Relaxed surfaces of RuSc2GeBa (P4/nmm)

Miller indices refer to the conventional cell with roughly a = 4.6 Å, c = 11.2 Å. A slab's termination, or an adsorbate's site, needn't be the most stable one. Unless it was free, the lattice is the bulk crystal's, which may come from another functional.

A (001) slab (2 Ba, 2 Ge, 2 Ru and 4 Sc atoms), relaxed in r2SCAN:
10
Lattice="4.6444 0 0 0 4.6444 0 0 0 24.6272" pbc="T T F"
Ba 3.483 3.483 7.892
Ge 1.161 1.161 9.1
Sc 3.483 1.161 10.803
Sc 1.161 3.483 10.803
Ru 1.161 1.161 12.334
Ru 3.483 3.483 12.293
Sc 3.483 1.161 13.824
Sc 1.161 3.483 13.824
Ge 3.483 3.483 15.527
Ba 1.161 1.161 16.735

A (001) slab with Ba2 beyond the crystal's formula (6 Ba, 4 Ge, 4 Ru and 8 Sc atoms), relaxed in r2SCAN:
22
Lattice="4.6444 0 0 0 9.2887 0 0 0 29.3926" pbc="T T F"
Ba 1.161 3.473 8.113
Ba 3.483 0.976 10.272
Ba 3.483 5.986 10.27
Ge 1.161 3.491 11.397
Ge 1.161 8.12 11.58
Sc 3.483 3.485 13.145
Sc 1.161 1.178 13.166
Sc 1.161 5.792 13.203
Sc 3.483 8.127 13.224
Ru 3.483 1.173 14.668
Ru 1.161 3.494 14.699
Ru 3.483 5.794 14.694
Ru 1.161 8.116 14.724
Sc 1.161 1.161 16.168
Sc 3.483 3.497 16.189
Sc 1.161 5.804 16.248
Sc 3.483 8.11 16.227
Ge 3.483 1.168 17.813
Ge 3.483 5.798 17.995
Ba 1.161 3.303 19.122
Ba 1.161 8.312 19.121
Ba 3.483 5.816 21.279

A (001) slab with Ba2 beyond the crystal's formula (4 Ba, 2 Ge, 2 Ru and 4 Sc atoms), relaxed in r2SCAN:
12
Lattice="4.6444 0 0 0 4.6444 0 0 0 29.3926" pbc="T T F"
Ba 1.161 1.161 7.887
Ba 3.483 3.483 10.332
Ge 1.161 1.161 11.433
Sc 3.483 1.161 13.182
Sc 1.161 3.483 13.182
Ru 1.161 1.161 14.716
Ru 3.483 3.483 14.676
Sc 3.483 1.161 16.21
Sc 1.161 3.483 16.21
Ge 3.483 3.483 17.959
Ba 1.161 1.161 19.061
Ba 3.483 3.483 21.505

A (001) slab with Ba2Ru2Sc4 beyond the crystal's formula (8 Ba, 6 Ge, 8 Ru and 16 Sc atoms), relaxed in r2SCAN:
38
Lattice="4.6444 0 0 0 9.2887 0 0 0 35.8371" pbc="T T F"
Ba 3.483 1.376 7.744
Ba 3.483 5.591 7.746
Ge 1.161 3.483 9.093
Sc 1.161 1.14 10.848
Sc 3.483 3.482 10.826
Sc 1.161 5.825 10.85
Sc 3.483 8.127 10.887
Ru 3.483 1.148 12.317
Ru 1.161 3.483 12.34
Ru 3.483 5.816 12.318
Ru 1.161 8.126 12.382
Sc 3.483 3.482 13.849
Sc 1.161 1.166 13.862
Sc 1.161 5.799 13.863
Sc 3.483 8.127 13.887
Ge 3.483 1.169 15.551
Ge 3.483 5.796 15.555
Ba 1.161 3.482 16.766
Ba 1.161 8.127 16.783
Ba 3.483 1.162 19.054
Ba 3.483 5.806 19.071
Ge 1.161 3.493 20.282
Ge 1.161 8.12 20.286
Sc 1.161 1.162 21.95
Sc 3.483 3.49 21.974
Sc 1.161 5.807 21.988
Sc 3.483 8.123 21.975
Ru 3.483 1.162 23.455
Ru 1.161 3.472 23.519
Ru 3.483 5.806 23.497
Ru 1.161 8.141 23.52
Sc 1.161 1.162 24.95
Sc 3.483 3.464 24.987
Sc 1.161 5.807 25.011
Sc 3.483 8.149 24.989
Ge 3.483 5.805 26.744
Ba 1.161 3.698 28.091
Ba 1.161 7.913 28.093
